Relaxed structures: Ba3Au2Zn2As4

A uniaxial stress strained Ba3Au2Zn2As4 along [1-100]. Positive strain is tensile. Indices refer to the conventional cell of the ordered crystal (P-3m1). The atoms and the rest of the lattice relaxed, so that the only stress is the imposed one.

Ba3Au2Zn2As4 (P-3m1), relaxed in PBEsol (our DFT code):
{"group": "P-3m1", "cell": {"a": 4.433, "c": 16.407}, "sites": [["As", "2d", "1/3", "2/3", 0.4025], ["As", "2d", "1/3", "2/3", 0.8615], ["Au", "2d", "1/3", "2/3", 0.1403], ["Ba", "1a", 0, 0, 0], ["Ba", "2c", 0, 0, 0.2786], ["Zn", "2d", "1/3", "2/3", 0.5575]]}

Ba3Au2Zn2As4 (P-3m1), relaxed in BEEF-vdW (VASP):
{"group": "P-3m1", "cell": {"a": 4.572, "c": 16.686}, "sites": [["As", "2d", "1/3", "2/3", 0.4017], ["As", "2d", "1/3", "2/3", 0.8614], ["Au", "2d", "1/3", "2/3", 0.1394], ["Ba", "1a", 0, 0, 0], ["Ba", "2c", 0, 0, 0.2782], ["Zn", "2d", "1/3", "2/3", 0.5569]]}

Ba3Au2Zn2As4 (P-3m1), relaxed in r2SCAN+D4 (our DFT code):
{"group": "P-3m1", "cell": {"a": 4.465, "c": 16.57}, "sites": [["As", "2d", "1/3", "2/3", 0.4032], ["As", "2d", "1/3", "2/3", 0.8613], ["Au", "2d", "1/3", "2/3", 0.1396], ["Ba", "1a", 0, 0, 0], ["Ba", "2c", 0, 0, 0.2786], ["Zn", "2d", "1/3", "2/3", 0.5565]]}

Ba3Au2Zn2As4 (P-3m1), relaxed in HSE06 (VASP):
{"group": "P-3m1", "cell": {"a": 4.475, "c": 16.641}, "sites": [["As", "2d", "1/3", "2/3", 0.4022], ["As", "2d", "1/3", "2/3", 0.8624], ["Au", "2d", "1/3", "2/3", 0.1396], ["Ba", "1a", 0, 0, 0], ["Ba", "2c", 0, 0, 0.2778], ["Zn", "2d", "1/3", "2/3", 0.5562]]}

Ba3Au2Zn2As4 (P-3m1), relaxed in M06-SX (VASP):
{"group": "P-3m1", "cell": {"a": 4.491, "c": 16.524}, "sites": [["As", "2d", "1/3", "2/3", 0.4026], ["As", "2d", "1/3", "2/3", 0.8624], ["Au", "2d", "1/3", "2/3", 0.1395], ["Ba", "1a", 0, 0, 0], ["Ba", "2c", 0, 0, 0.2781], ["Zn", "2d", "1/3", "2/3", 0.5563]]}

Ba3Au2Zn2As4 (P-3m1), relaxed in BLYP (SIESTA):
{"group": "P-3m1", "cell": {"a": 4.635, "c": 16.841}, "sites": [["As", "2d", "1/3", "2/3", 0.4037], ["As", "2d", "1/3", "2/3", 0.8606], ["Au", "2d", "1/3", "2/3", 0.1401], ["Ba", "1a", 0, 0, 0], ["Ba", "2c", 0, 0, 0.279], ["Zn", "2d", "1/3", "2/3", 0.5585]]}

Ba3Au2Zn2As4 (P-3m1), -1.5% uniaxial strain along [1-100], relaxed in r2SCAN (our DFT code):
{"group": "C2/m", "cell": {"a": 7.641, "b": 4.502, "c": 16.712, "beta": 90.14}, "sites": [["As", "4i", 0.1664, 0.5, 0.8612], ["As", "4i", 0.1678, 0.5, 0.4036], ["Au", "4i", 0.1701, 0.5, 0.1398], ["Ba", "2a", 0, 0, 0], ["Ba", "4i", 0.0022, 0, 0.2788], ["Zn", "4i", 0.1651, 0.5, 0.5561]]}

Ba3Au2Zn2As4 (P-3m1), -1.5% uniaxial strain along [1-100], relaxed in PBEsol (our DFT code):
{"group": "C2/m", "cell": {"a": 7.563, "b": 4.457, "c": 16.465, "beta": 90.18}, "sites": [["As", "4i", 0.1661, 0.5, 0.8615], ["As", "4i", 0.1689, 0.5, 0.4026], ["Au", "4i", 0.1703, 0.5, 0.1404], ["Ba", "2a", 0, 0, 0], ["Ba", "4i", 0.0029, 0, 0.2788], ["Zn", "4i", 0.1646, 0.5, 0.5573]]}

Ba3Au2Zn2As4 (P-3m1), -1.5% uniaxial strain along [1-100], relaxed in BEEF-vdW (VASP):
{"group": "C2/m", "cell": {"a": 7.799, "b": 4.595, "c": 16.742, "beta": 90.13}, "sites": [["As", "4i", 0.167, 0.5, 0.8614], ["As", "4i", 0.1675, 0.5, 0.4018], ["Au", "4i", 0.1692, 0.5, 0.1395], ["Ba", "2a", 0, 0, 0], ["Ba", "4i", 0.002, 0, 0.2782], ["Zn", "4i", 0.1652, 0.5, 0.5568]]}

Ba3Au2Zn2As4 (P-3m1), -1.5% uniaxial strain along [1-100], relaxed in r2SCAN+D4 (our DFT code):
{"group": "C2/m", "cell": {"a": 7.617, "b": 4.488, "c": 16.626, "beta": 90.15}, "sites": [["As", "4i", 0.1663, 0.5, 0.8613], ["As", "4i", 0.168, 0.5, 0.4034], ["Au", "4i", 0.1702, 0.5, 0.1397], ["Ba", "2a", 0, 0, 0], ["Ba", "4i", 0.0023, 0, 0.2787], ["Zn", "4i", 0.1651, 0.5, 0.5564]]}

Ba3Au2Zn2As4 (P-3m1), -1.5% uniaxial strain along [1-100], relaxed in HSE06 (VASP):
{"group": "C2/m", "cell": {"a": 7.635, "b": 4.487, "c": 16.701, "beta": 90.09}, "sites": [["As", "4i", 0.166, 0.5, 0.8626], ["As", "4i", 0.1665, 0.5, 0.4023], ["Au", "4i", 0.1679, 0.5, 0.1397], ["Ba", "2a", 0, 0, 0], ["Ba", "4i", 0.001, 0, 0.2776], ["Zn", "4i", 0.1665, 0.5, 0.5561]]}

Ba3Au2Zn2As4 (P-3m1), +1.5% uniaxial strain along [1-100], relaxed in r2SCAN (our DFT code):
{"group": "C2/m", "cell": {"a": 7.874, "b": 4.456, "c": 16.609, "beta": 90.12}, "sites": [["As", "4i", 0.1658, 0.5, 0.5966], ["As", "4i", 0.1665, 0.5, 0.1387], ["Au", "4i", 0.164, 0.5, 0.8602], ["Ba", "2a", 0, 0, 0], ["Ba", "4i", 0.0018, 0, 0.2787], ["Zn", "4i", 0.1687, 0.5, 0.4438]]}

Ba3Au2Zn2As4 (P-3m1), +1.5% uniaxial strain along [1-100], relaxed in PBEsol (our DFT code):
{"group": "C2/m", "cell": {"a": 7.794, "b": 4.41, "c": 16.355, "beta": 90.16}, "sites": [["As", "4i", 0.1649, 0.5, 0.5977], ["As", "4i", 0.1668, 0.5, 0.1385], ["Au", "4i", 0.1638, 0.5, 0.8597], ["Ba", "2a", 0, 0, 0], ["Ba", "4i", 0.0024, 0, 0.2786], ["Zn", "4i", 0.1689, 0.5, 0.4425]]}

Ba3Au2Zn2As4 (P-3m1), +1.5% uniaxial strain along [1-100], relaxed in BEEF-vdW (VASP):
{"group": "C2/m", "cell": {"a": 8.036, "b": 4.549, "c": 16.638, "beta": 90.08}, "sites": [["As", "4i", 0.1659, 0.5, 0.1386], ["As", "4i", 0.1665, 0.5, 0.5985], ["Au", "4i", 0.1647, 0.5, 0.8606], ["Ba", "2a", 0, 0, 0], ["Ba", "4i", 0.0014, 0, 0.2782], ["Zn", "4i", 0.1684, 0.5, 0.4431]]}

Ba3Au2Zn2As4 (P-3m1), +1.5% uniaxial strain along [1-100], relaxed in r2SCAN+D4 (our DFT code):
{"group": "C2/m", "cell": {"a": 7.849, "b": 4.442, "c": 16.521, "beta": 90.12}, "sites": [["As", "4i", 0.1658, 0.5, 0.5969], ["As", "4i", 0.1665, 0.5, 0.1387], ["Au", "4i", 0.164, 0.5, 0.8604], ["Ba", "2a", 0, 0, 0], ["Ba", "4i", 0.0018, 0, 0.2786], ["Zn", "4i", 0.1685, 0.5, 0.4435]]}

Ba3Au2Zn2As4 (P-3m1), +1.5% uniaxial strain along [1-100], relaxed in HSE06 (VASP):
{"group": "C2/m", "cell": {"a": 7.868, "b": 4.462, "c": 16.574, "beta": 90.04}, "sites": [["As", "4i", 0.167, 0.5, 0.1378], ["As", "4i", 0.1674, 0.5, 0.598], ["Au", "4i", 0.1663, 0.5, 0.8605], ["Ba", "2a", 0, 0, 0], ["Ba", "4i", 0.0009, 0, 0.2773], ["Zn", "4i", 0.1674, 0.5, 0.4437]]}

Ba3Au2Zn2As4 (P-3m1), +3% uniaxial strain along [1-100], relaxed in r2SCAN (our DFT code):
{"group": "C2/m", "cell": {"a": 7.99, "b": 4.438, "c": 16.557, "beta": 90.18}, "sites": [["As", "4i", 0.1659, 0.5, 0.5969], ["As", "4i", 0.1664, 0.5, 0.1389], ["Au", "4i", 0.1625, 0.5, 0.8603], ["Ba", "2a", 0, 0, 0], ["Ba", "4i", 0.0027, 0, 0.2786], ["Zn", "4i", 0.171, 0.5, 0.4439]]}

Ba3Au2Zn2As4 (P-3m1), +3% uniaxial strain along [1-100], relaxed in PBEsol (our DFT code):
{"group": "C2/m", "cell": {"a": 7.909, "b": 4.391, "c": 16.301, "beta": 90.27}, "sites": [["As", "4i", 0.1638, 0.5, 0.5978], ["As", "4i", 0.1671, 0.5, 0.1386], ["Au", "4i", 0.1618, 0.5, 0.8597], ["Ba", "2a", 0, 0, 0], ["Ba", "4i", 0.0041, 0, 0.2786], ["Zn", "4i", 0.1715, 0.5, 0.4424]]}

Ba3Au2Zn2As4 (P-3m1), +3% uniaxial strain along [1-100], relaxed in BEEF-vdW (VASP):
{"group": "C2/m", "cell": {"a": 8.155, "b": 4.531, "c": 16.589, "beta": 90.12}, "sites": [["As", "4i", 0.1654, 0.5, 0.1387], ["As", "4i", 0.167, 0.5, 0.5987], ["Au", "4i", 0.1638, 0.5, 0.8606], ["Ba", "2a", 0, 0, 0], ["Ba", "4i", 0.0022, 0, 0.2782], ["Zn", "4i", 0.1707, 0.5, 0.4432]]}

Ba3Au2Zn2As4 (P-3m1), +3% uniaxial strain along [1-100], relaxed in r2SCAN+D4 (our DFT code):
{"group": "C2/m", "cell": {"a": 7.965, "b": 4.424, "c": 16.468, "beta": 90.2}, "sites": [["As", "4i", 0.1656, 0.5, 0.5971], ["As", "4i", 0.1666, 0.5, 0.1387], ["Au", "4i", 0.1624, 0.5, 0.8604], ["Ba", "2a", 0, 0, 0], ["Ba", "4i", 0.003, 0, 0.2785], ["Zn", "4i", 0.1709, 0.5, 0.4436]]}

Ba3Au2Zn2As4 (P-3m1), +3% uniaxial strain along [1-100], relaxed in HSE06 (VASP):
{"group": "C2/m", "cell": {"a": 7.984, "b": 4.446, "c": 16.52, "beta": 90.01}, "sites": [["As", "4i", 0.1665, 0.5, 0.1379], ["As", "4i", 0.1679, 0.5, 0.598], ["Au", "4i", 0.1656, 0.5, 0.8607], ["Ba", "2a", 0, 0, 0], ["Ba", "4i", 0.0017, 0, 0.2767], ["Zn", "4i", 0.1692, 0.5, 0.4437]]}

Ba3Au2Zn2As4 (P-3m1), +3% uniaxial strain along [1-100], relaxed in M06-SX (VASP):
{"group": "C2/m", "cell": {"a": 8.012, "b": 4.457, "c": 16.396, "beta": 90.06}, "sites": [["As", "4i", 0.1663, 0.5, 0.1379], ["As", "4i", 0.1688, 0.5, 0.5975], ["Au", "4i", 0.1647, 0.5, 0.8607], ["Ba", "2a", 0, 0, 0], ["Ba", "4i", 0.0018, 0, 0.2771], ["Zn", "4i", 0.1699, 0.5, 0.4437]]}

Ba3Au2Zn2As4 (P-3m1), +3% uniaxial strain along [1-100], relaxed in BLYP (SIESTA):
{"group": "C2/m", "cell": {"a": 8.269, "b": 4.587, "c": 16.739, "beta": 90.1}, "sites": [["As", "4i", 0.165, 0.5, 0.1396], ["As", "4i", 0.1662, 0.5, 0.5963], ["Au", "4i", 0.1638, 0.5, 0.8597], ["Ba", "2a", 0, 0, 0], ["Ba", "4i", 0.0022, 0, 0.2793], ["Zn", "4i", 0.1728, 0.5, 0.4414]]}

Ba3Au2Zn2As4 (P-3m1), +3% uniaxial strain along [1-100], other dimensions held, relaxed in r2SCAN (our DFT code):
{"group": "C2/m", "cell": {"a": 7.99, "b": 4.479, "c": 16.656, "beta": 90.0}, "sites": [["As", "4i", 0.1663, 0.5, 0.1388], ["As", "4i", 0.1665, 0.5, 0.5966], ["Au", "4i", 0.1635, 0.5, 0.8603], ["Ba", "2a", 0, 0, 0], ["Ba", "4i", 0.0019, 0, 0.2787], ["Zn", "4i", 0.1699, 0.5, 0.4442]]}

Ba3Au2Zn2As4 (P-3m1), +3% uniaxial strain along [1-100], other dimensions held, relaxed in PBEsol (our DFT code):
{"group": "C2/m", "cell": {"a": 7.909, "b": 4.433, "c": 16.407, "beta": 90.0}, "sites": [["As", "4i", 0.1654, 0.5, 0.5976], ["As", "4i", 0.1667, 0.5, 0.1386], ["Au", "4i", 0.1632, 0.5, 0.8598], ["Ba", "2a", 0, 0, 0], ["Ba", "4i", 0.0027, 0, 0.2786], ["Zn", "4i", 0.1697, 0.5, 0.4428]]}

Ba3Au2Zn2As4 (P-3m1), +3% uniaxial strain along [1-100], other dimensions held, relaxed in BEEF-vdW (VASP):
{"group": "C2/m", "cell": {"a": 8.155, "b": 4.571, "c": 16.689, "beta": 90.0}, "sites": [["As", "4i", 0.1653, 0.5, 0.1387], ["As", "4i", 0.1676, 0.5, 0.5984], ["Au", "4i", 0.1646, 0.5, 0.8606], ["Ba", "2a", 0, 0, 0], ["Ba", "4i", 0.0013, 0, 0.2783], ["Zn", "4i", 0.1695, 0.5, 0.4435]]}

Ba3Au2Zn2As4 (P-3m1), +3% uniaxial strain along [1-100], other dimensions held, relaxed in r2SCAN+D4 (our DFT code):
{"group": "C2/m", "cell": {"a": 7.965, "b": 4.464, "c": 16.57, "beta": 90.0}, "sites": [["As", "4i", 0.1664, 0.5, 0.5968], ["As", "4i", 0.1664, 0.5, 0.1387], ["Au", "4i", 0.1634, 0.5, 0.8604], ["Ba", "2a", 0, 0, 0], ["Ba", "4i", 0.002, 0, 0.2785], ["Zn", "4i", 0.1697, 0.5, 0.4439]]}

Ba3Au2Zn2As4 (P-3m1), +3% uniaxial strain along [1-100], other dimensions held, relaxed in HSE06 (VASP):
{"group": "C2/m", "cell": {"a": 7.984, "b": 4.475, "c": 16.642, "beta": 90.0}, "sites": [["As", "4i", 0.1665, 0.5, 0.1382], ["As", "4i", 0.1679, 0.5, 0.5976], ["Au", "4i", 0.1666, 0.5, 0.8608], ["Ba", "2a", 0, 0, 0], ["Ba", "4i", 0.0012, 0, 0.2769], ["Zn", "4i", 0.1689, 0.5, 0.4441]]}
